Relaxed structures: C2/m Nb6C5(110) on Pmn21 Ag3PSe4(010)

2 cells of Nb6C5(110) on 1 of Ag3PSe4(010), with [1-12] along [001]; the film is strained by −3.4% and −4.7% in the plane and +2.7% along its normal. The learned potential PET-MAD placed the film on the substrate, for up to three pairs of terminations. DFT then relaxed up to 6 Å on each side of the interface, with the rest of the substrate held and the rest of the film rigid, and the same atoms of each slab alone.

The interface (24 Ag, 30 C, 36 Nb, 8 P and 32 Se atoms), relaxed in r2SCAN+rVV10:
130
Lattice="6.8173 0 0 0 7.9721 0 0 0 56" pbc="T T F"
Se 3.828 1.784 7.592
Se 3.832 6.195 7.591
Se 0.912 7.962 8.581
P 3.138 0.003 8.735
Ag 6.082 2.116 8.736
Ag 6.08 5.837 8.724
Ag 3.67 3.989 9.095
Se 0.799 3.983 9.624
Se 4.055 0.003 10.794
Ag 6.797 0 11.065
Se 4.387 3.985 11.628
P 6.618 3.987 11.605
Ag 3.01 1.806 12.359
Ag 3.01 6.166 12.359
Se 0.468 2.17 12.687
Se 0.468 5.802 12.687
Se 3.877 1.816 14.896
Se 3.877 6.157 14.896
Ag 6.419 2.18 15.223
Ag 6.419 5.792 15.223
Se 0.975 0 15.972
P 3.195 0 16.015
Ag 3.405 3.986 16.341
Se 0.72 3.986 16.715
Se 4.129 0 18.033
Ag 6.814 0 18.408
P 6.604 3.986 18.733
Se 4.384 3.986 18.777
Ag 3.01 1.806 19.525
Ag 3.01 6.166 19.525
Se 0.468 2.17 19.853
Se 0.468 5.802 19.853
Se 3.877 1.816 22.062
Se 3.877 6.157 22.062
Ag 6.419 2.18 22.389
Ag 6.419 5.792 22.389
Se 0.975 0 23.138
P 3.195 0 23.181
Ag 3.405 3.986 23.507
Se 0.72 3.986 23.881
Se 4.129 0 25.199
Ag 6.814 0 25.574
Se 4.384 3.986 25.943
P 6.604 3.986 25.899
Ag 3.01 1.806 26.691
Ag 3.01 6.166 26.691
Se 0.468 2.17 27.019
Se 0.468 5.802 27.019
Se 3.877 1.816 29.227
Se 3.877 6.157 29.227
Ag 6.419 2.18 29.555
Ag 6.419 5.792 29.555
P 3.13 0.004 30.296
Se 0.95 0.015 30.619
Ag 3.493 4.006 30.783
Se 0.849 3.965 30.974
Se 4.262 7.929 32.242
Ag 1.797 1.881 32.879
Ag 4.476 2.445 32.996
P 6.601 3.681 32.994
Ag 2.098 7.042 33.517
Se 6.475 5.833 33.645
Se 3.155 4.407 34.167
Se 6.594 0.762 34.459
Nb 0.904 3.86 35.423
Nb 4.337 7.839 35.469
C 5.747 3.412 35.822
C 2.381 7.368 35.754
Nb 0.344 6.806 36.226
Nb 3.748 2.851 36.256
C 1.659 2.287 36.525
C 5.048 6.281 36.545
Nb 6.47 1.701 36.968
Nb 3.049 5.684 37.01
C 4.394 1.086 37.234
C 0.991 5.057 37.252
Nb 2.325 0.537 37.592
Nb 5.75 4.533 37.623
C 3.713 3.906 38.062
C 0.303 7.909 38.073
Nb 1.631 3.435 38.448
Nb 5.041 7.442 38.434
C 6.43 2.811 38.882
C 3.019 6.781 38.865
Nb 4.449 2.243 39.218
Nb 1.032 6.235 39.22
Nb 0.277 1.008 40
Nb 3.688 4.999 40.004
C 5.113 0.491 40.408
C 1.706 4.477 40.407
Nb 6.497 3.833 40.835
Nb 3.088 7.819 40.835
C 4.425 3.32 41.17
C 1.016 7.306 41.17
Nb 2.396 2.768 41.651
Nb 5.805 6.754 41.651
C 0.33 2.174 41.952
C 3.739 6.16 41.952
Nb 5.081 1.58 42.255
Nb 1.672 5.566 42.255
C 3.052 1.028 42.736
C 6.461 5.013 42.736
Nb 0.98 0.514 43.073
Nb 4.389 4.5 43.073
C 2.357 3.859 43.507
C 5.765 7.845 43.507
Nb 0.353 3.332 43.895
Nb 3.762 7.318 43.895
Nb 3.021 2.103 44.659
Nb 6.429 6.089 44.659
C 1.035 1.538 45.048
C 4.444 5.524 45.048
Nb 5.83 0.902 45.451
Nb 2.421 4.888 45.451
C 3.733 0.429 45.837
C 0.325 4.415 45.837
Nb 5.13 3.769 46.292
Nb 1.721 7.755 46.292
C 3.072 3.23 46.655
C 6.48 7.216 46.655
Nb 0.982 2.619 46.862
Nb 4.391 6.606 46.862
C 5.801 2.066 47.499
C 2.392 6.052 47.499
Nb 3.687 1.494 47.606
Nb 0.279 5.48 47.606
C 1.653 1.003 48.144
C 5.062 4.989 48.144
Nb 6.556 0.456 48.415
Nb 3.147 4.442 48.415

The strained slab of C2/m Nb6C5(110) alone (30 C and 36 Nb atoms), relaxed in r2SCAN+rVV10:
66
Lattice="6.8173 0 0 0 7.9721 0 0 0 26.88" pbc="T T F"
Nb 0.905 3.899 6.973
Nb 4.314 7.885 6.973
C 5.816 3.375 7.245
C 2.407 7.361 7.245
Nb 3.771 2.842 7.781
Nb 0.362 6.829 7.781
C 1.668 2.29 7.889
C 5.077 6.276 7.889
Nb 6.501 1.733 8.512
Nb 3.092 5.72 8.512
C 4.409 1.117 8.738
C 1 5.104 8.738
Nb 2.337 0.573 9.091
Nb 5.746 4.559 9.091
C 3.729 3.925 9.547
C 0.321 7.911 9.547
Nb 1.644 3.46 9.929
Nb 5.053 7.446 9.929
C 6.433 2.817 10.343
C 3.025 6.803 10.343
Nb 4.445 2.256 10.722
Nb 1.036 6.242 10.722
Nb 0.296 1.03 11.488
Nb 3.704 5.016 11.488
C 5.127 0.501 11.886
C 1.718 4.487 11.886
Nb 6.506 3.841 12.32
Nb 3.097 7.827 12.32
C 4.434 3.327 12.655
C 1.025 7.313 12.655
Nb 2.406 2.775 13.136
Nb 5.814 6.761 13.136
C 0.34 2.181 13.437
C 3.748 6.167 13.437
Nb 5.09 1.587 13.739
Nb 1.682 5.573 13.739
C 3.061 1.035 14.22
C 6.47 5.021 14.22
Nb 0.99 0.521 14.557
Nb 4.398 4.507 14.557
C 2.366 3.866 14.991
C 5.775 7.852 14.991
Nb 0.363 3.339 15.379
Nb 3.771 7.325 15.379
Nb 3.03 2.11 16.144
Nb 6.439 6.096 16.144
C 1.044 1.545 16.533
C 4.453 5.531 16.533
Nb 5.839 0.909 16.936
Nb 2.43 4.895 16.936
C 3.743 0.436 17.322
C 0.334 4.422 17.322
Nb 5.139 3.776 17.777
Nb 1.73 7.763 17.777
C 3.081 3.237 18.14
C 6.49 7.223 18.14
Nb 0.991 2.627 18.347
Nb 4.4 6.613 18.347
C 5.81 2.073 18.983
C 2.401 6.059 18.983
Nb 3.697 1.501 19.091
Nb 0.288 5.487 19.091
C 1.663 1.01 19.629
C 5.071 4.996 19.629
Nb 6.565 0.463 19.9
Nb 3.157 4.449 19.9

The interface (24 Ag, 30 C, 36 Nb, 8 P and 32 Se atoms), relaxed in r2SCAN+rVV10:
130
Lattice="6.8173 0 0 0 7.9721 0 0 0 56" pbc="T T F"
Se 3.828 1.784 7.286
Se 3.832 6.195 7.285
Se 0.912 7.962 8.275
P 3.138 0.003 8.429
Ag 6.082 2.116 8.43
Ag 6.08 5.837 8.418
Ag 3.67 3.989 8.789
Se 0.799 3.983 9.318
Se 4.055 0.003 10.488
Ag 6.797 0 10.759
Se 4.387 3.985 11.322
P 6.618 3.987 11.299
Ag 3.01 1.806 12.053
Ag 3.01 6.166 12.053
Se 0.468 2.17 12.381
Se 0.468 5.802 12.381
Se 3.877 1.816 14.59
Se 3.877 6.157 14.59
Ag 6.419 2.18 14.917
Ag 6.419 5.792 14.917
Se 0.975 0 15.666
P 3.195 0 15.709
Ag 3.405 3.986 16.035
Se 0.72 3.986 16.409
Se 4.129 0 17.727
Ag 6.814 0 18.102
P 6.604 3.986 18.427
Se 4.384 3.986 18.471
Ag 3.01 1.806 19.219
Ag 3.01 6.166 19.219
Se 0.468 2.17 19.547
Se 0.468 5.802 19.547
Se 3.877 1.816 21.756
Se 3.877 6.157 21.756
Ag 6.419 2.18 22.083
Ag 6.419 5.792 22.083
Se 0.975 0 22.832
P 3.195 0 22.875
Ag 3.405 3.986 23.201
Se 0.72 3.986 23.575
Se 4.129 0 24.893
Ag 6.814 0 25.268
Se 4.384 3.986 25.637
P 6.604 3.986 25.593
Ag 3.01 1.806 26.385
Ag 3.01 6.166 26.385
Se 0.468 2.17 26.713
Se 0.468 5.802 26.713
Se 3.877 1.816 28.922
Se 3.877 6.157 28.922
Ag 6.419 2.18 29.249
Ag 6.419 5.792 29.249
Se 0.998 7.948 29.823
P 3.219 7.964 30.047
Se 1.123 4.016 30.228
Ag 3.968 3.958 30.54
Ag 6.62 0.452 32.075
Se 3.974 7.835 32.217
P 0.786 4.302 32.4
Se 5.28 4.341 32.812
Se 1.701 2.273 32.967
Ag 2.492 5.935 33.426
Ag 4.883 1.972 33.811
Se 0.076 6.901 34.399
Nb 4.756 5.838 35.409
Nb 1.238 1.929 35.469
C 2.756 5.364 35.622
C 6.055 1.51 35.751
Nb 0.747 4.928 36.211
Nb 4.098 0.905 36.289
C 5.433 4.285 36.433
C 2.025 0.337 36.467
Nb 3.369 3.735 36.882
Nb 6.788 7.707 36.86
C 1.325 3.151 37.241
C 4.737 7.138 37.225
Nb 6.068 2.68 37.623
Nb 2.667 6.642 37.597
C 0.639 5.983 38.041
C 4.05 1.998 38.071
Nb 5.444 5.464 38.444
Nb 2.045 1.483 38.456
Nb 4.71 0.224 39.211
Nb 1.307 4.224 39.192
C 6.142 3.695 39.604
C 2.724 7.674 39.59
Nb 0.693 7.036 40.038
Nb 4.098 3.061 40.051
C 2.034 2.563 40.377
C 5.45 6.54 40.375
Nb 0.012 2.002 40.864
Nb 3.418 5.985 40.856
C 4.752 1.393 41.152
C 1.344 5.38 41.152
Nb 2.686 0.8 41.455
Nb 6.095 4.786 41.455
C 0.657 0.247 41.936
C 4.066 4.233 41.936
Nb 1.994 3.719 42.273
Nb 5.403 7.705 42.273
C 6.782 3.097 42.72
C 3.374 7.083 42.72
Nb 4.792 2.565 43.094
Nb 1.383 6.551 43.094
Nb 0.629 1.334 43.867
Nb 4.037 5.32 43.867
C 5.448 0.782 44.241
C 2.04 4.768 44.241
Nb 3.408 0.176 44.695
Nb -0.001 4.162 44.695
C 4.755 3.625 45.018
C 1.346 7.611 45.018
Nb 2.732 3.05 45.446
Nb 6.141 7.036 45.446
C 0.666 2.467 45.831
C 4.075 6.453 45.831
Nb 5.417 1.852 46.105
Nb 2.008 5.838 46.105
C 3.388 1.332 46.648
C 6.797 5.318 46.648
Nb 1.314 0.772 46.918
Nb 4.722 4.758 46.918
C 6.083 0.171 47.414
C 2.675 4.157 47.414
Nb 0.709 3.538 47.65
Nb 4.118 7.524 47.65
Nb 3.311 2.477 48.387
Nb 6.72 6.463 48.387
C 1.484 1.978 48.779
C 4.893 5.964 48.779

The strained slab of C2/m Nb6C5(110) alone (30 C and 36 Nb atoms), relaxed in r2SCAN+rVV10:
66
Lattice="6.8173 0 0 0 7.9721 0 0 0 26.88" pbc="T T F"
Nb 1.252 1.965 6.812
Nb 4.66 5.951 6.812
C 6.141 1.422 6.994
C 2.732 5.408 6.994
Nb 4.135 0.942 7.548
Nb 0.726 4.928 7.548
C 2.013 0.326 7.673
C 5.421 4.312 7.673
Nb 3.388 3.755 8.187
Nb 6.797 7.741 8.188
C 1.322 3.19 8.544
C 4.731 7.176 8.544
Nb 6.057 2.696 8.908
Nb 2.648 6.682 8.908
C 4.048 2.019 9.35
C 0.639 6.005 9.35
Nb 2.039 1.502 9.74
Nb 5.448 5.488 9.74
Nb 4.712 0.252 10.493
Nb 1.304 4.238 10.493
C 6.138 3.707 10.889
C 2.73 7.694 10.889
Nb 4.1 3.07 11.345
Nb 0.691 7.056 11.345
C 2.04 2.575 11.669
C 5.449 6.561 11.669
Nb 0.015 2.012 12.148
Nb 3.424 5.998 12.148
C 4.755 1.407 12.446
C 1.346 5.393 12.446
Nb 2.688 0.813 12.749
Nb 6.097 4.799 12.749
C 0.659 0.26 13.23
C 4.068 4.246 13.23
Nb 1.996 3.732 13.567
Nb 5.405 7.718 13.567
C 6.785 3.11 14.013
C 3.376 7.096 14.013
Nb 4.794 2.578 14.388
Nb 1.386 6.564 14.388
Nb 0.631 1.348 15.161
Nb 4.04 5.334 15.161
C 5.451 0.795 15.535
C 2.042 4.781 15.535
Nb 3.41 0.189 15.989
Nb 0.002 4.175 15.989
C 4.757 3.638 16.312
C 1.348 7.624 16.312
Nb 2.735 3.063 16.74
Nb 6.143 7.049 16.74
C 0.669 2.48 17.124
C 4.077 6.466 17.124
Nb 5.419 1.865 17.399
Nb 2.011 5.852 17.399
C 3.39 1.345 17.941
C 6.799 5.331 17.941
Nb 1.316 0.786 18.212
Nb 4.725 4.772 18.212
C 6.086 0.184 18.708
C 2.677 4.17 18.708
Nb 0.712 3.551 18.944
Nb 4.12 7.537 18.944
Nb 3.313 2.49 19.681
Nb 6.722 6.476 19.681
C 1.486 1.991 20.072
C 4.895 5.977 20.072

The interface (24 Ag, 30 C, 36 Nb, 8 P and 32 Se atoms), relaxed in r2SCAN+rVV10:
130
Lattice="6.8173 0 0 0 7.9721 0 0 0 56" pbc="T T F"
Se 3.828 1.784 7.156
Se 3.832 6.195 7.154
Se 0.912 7.962 8.145
P 3.138 0.003 8.299
Ag 6.082 2.116 8.3
Ag 6.08 5.837 8.287
Ag 3.67 3.989 8.659
Se 0.799 3.983 9.188
Se 4.055 0.003 10.358
Ag 6.797 0 10.629
Se 4.387 3.985 11.192
P 6.618 3.987 11.169
Ag 3.01 1.806 11.923
Ag 3.01 6.166 11.923
Se 0.468 2.17 12.25
Se 0.468 5.802 12.25
Se 3.877 1.816 14.459
Se 3.877 6.157 14.459
Ag 6.419 2.18 14.787
Ag 6.419 5.792 14.787
Se 0.975 0 15.535
P 3.195 0 15.579
Ag 3.405 3.986 15.904
Se 0.72 3.986 16.279
Se 4.129 0 17.597
Ag 6.814 0 17.971
Se 4.384 3.986 18.34
P 6.604 3.986 18.297
Ag 3.01 1.806 19.089
Ag 3.01 6.166 19.089
Se 0.468 2.17 19.416
Se 0.468 5.802 19.416
Se 3.877 1.816 21.625
Se 3.877 6.157 21.625
Ag 6.419 2.18 21.953
Ag 6.419 5.792 21.953
Se 0.975 0 22.701
P 3.195 0 22.745
Ag 3.405 3.986 23.07
Se 0.72 3.986 23.445
Se 4.129 0 24.762
Ag 6.814 0 25.137
Se 4.384 3.986 25.506
P 6.604 3.986 25.463
Ag 3.01 1.806 26.255
Ag 3.01 6.166 26.255
Se 0.468 2.17 26.582
Se 0.468 5.802 26.582
Se 3.877 1.816 28.791
Se 3.877 6.157 28.791
Ag 6.419 2.18 29.119
Ag 6.419 5.792 29.119
Ag 2.656 3.983 29.678
P 3.12 0.014 29.901
Se 0.928 7.926 30.026
Se 0.4 3.984 30.846
Ag 6.147 1.694 31.79
Se 4.078 0.093 31.943
Se 4.223 4.007 33.371
Se 0.384 6.535 33.56
P 6.802 4.332 33.809
Ag 3.14 6.33 33.802
Se 0.528 1.519 34.168
Ag 3.248 1.711 34.186
C 3.353 0.005 35.517
C 6.684 4.2 35.553
Nb 1.365 7.588 35.819
Nb 4.753 3.635 35.876
Nb 0.566 2.408 36.58
Nb 3.968 6.417 36.671
C 5.421 1.932 36.979
C 2.001 5.861 36.957
Nb 3.407 1.268 37.386
Nb 6.81 5.23 37.465
C 1.325 0.729 37.686
C 4.739 4.711 37.742
Nb 6.12 0.217 38.224
Nb 2.708 4.186 38.239
C 0.646 3.57 38.505
C 4.049 7.548 38.485
Nb 5.385 2.993 38.884
Nb 1.97 6.992 38.857
C 3.364 2.4 39.303
C 6.772 6.416 39.321
Nb 1.304 1.909 39.619
Nb 4.714 5.893 39.638
C 6.089 1.263 40.09
C 2.677 5.257 40.091
Nb 4.09 0.732 40.48
Nb 0.683 4.727 40.484
Nb 3.339 3.484 41.245
Nb 6.747 7.471 41.245
C 1.35 2.954 41.623
C 4.759 6.941 41.623
Nb 6.14 2.332 42.069
Nb 2.732 6.318 42.069
C 4.068 1.818 42.404
C 0.659 5.804 42.404
Nb 2.04 1.266 42.885
Nb 5.448 5.252 42.885
C 6.791 0.673 43.186
C 3.382 4.659 43.186
Nb 4.724 0.079 43.489
Nb 1.316 4.065 43.489
C 6.104 3.494 43.962
C 2.695 7.48 43.962
Nb 4.029 2.984 44.316
Nb 0.621 6.97 44.316
C 2.001 2.347 44.754
C 5.41 6.333 44.754
Nb 6.813 1.821 45.111
Nb 3.405 5.807 45.111
Nb 2.667 0.566 45.89
Nb 6.075 4.552 45.89
C 0.646 0.074 46.267
C 4.055 4.06 46.267
Nb 2.068 3.364 46.714
Nb 5.477 7.35 46.714
C 0 2.877 47.087
C 3.409 6.864 47.087
Nb 4.719 2.301 47.377
Nb 1.311 6.287 47.377
C 2.683 1.717 47.928
C 6.092 5.703 47.928
Nb 0.565 1.138 48.06
Nb 3.974 5.124 48.06
C 5.377 0.663 48.631
C 1.968 4.649 48.631
Nb 3.471 0.1 48.829
Nb 0.062 4.086 48.829

The strained slab of C2/m Nb6C5(110) alone (30 C and 36 Nb atoms), relaxed in r2SCAN+rVV10:
66
Lattice="6.8173 0 0 0 7.9721 0 0 0 26.88" pbc="T T F"
C 3.238 0.108 6.806
C 6.647 4.094 6.806
Nb 4.79 3.615 7.184
Nb 1.382 7.601 7.184
Nb 0.572 2.499 7.896
Nb 3.98 6.485 7.895
C 5.411 1.938 8.187
C 2.003 5.925 8.187
Nb 3.386 1.294 8.658
Nb 6.795 5.28 8.658
C 1.319 0.755 8.957
C 4.728 4.742 8.957
Nb 6.102 0.233 9.475
Nb 2.693 4.219 9.475
C 0.633 3.576 9.731
C 4.042 7.562 9.731
Nb 5.378 3.007 10.122
Nb 1.969 6.993 10.122
C 3.356 2.436 10.553
C 6.764 6.422 10.553
Nb 1.298 1.917 10.877
Nb 4.707 5.903 10.877
C 6.078 1.286 11.346
C 2.67 5.272 11.346
Nb 4.081 0.75 11.726
Nb 0.672 4.737 11.726
Nb 3.329 3.501 12.489
Nb 6.738 7.487 12.489
C 1.34 2.971 12.867
C 4.749 6.957 12.867
Nb 6.131 2.349 13.313
Nb 2.722 6.335 13.313
C 4.059 1.835 13.648
C 0.65 5.822 13.648
Nb 2.03 1.283 14.129
Nb 5.439 5.269 14.129
C 6.781 0.69 14.43
C 3.373 4.676 14.43
Nb 4.715 0.096 14.732
Nb 1.306 4.082 14.732
C 6.095 3.511 15.206
C 2.686 7.497 15.206
Nb 4.02 3.001 15.56
Nb 0.611 6.987 15.56
C 1.992 2.364 15.998
C 5.4 6.35 15.998
Nb 6.804 1.838 16.355
Nb 3.395 5.824 16.355
Nb 2.657 0.583 17.134
Nb 6.066 4.569 17.134
C 0.637 0.091 17.511
C 4.045 4.077 17.511
Nb 2.059 3.381 17.958
Nb 5.467 7.367 17.958
C 6.808 2.894 18.332
C 3.399 6.881 18.332
Nb 4.71 2.318 18.621
Nb 1.301 6.304 18.621
C 2.674 1.734 19.172
C 6.082 5.72 19.172
Nb 0.556 1.155 19.304
Nb 3.965 5.141 19.304
C 5.367 0.68 19.875
C 1.958 4.666 19.875
Nb 3.462 0.117 20.073
Nb 0.053 4.103 20.073
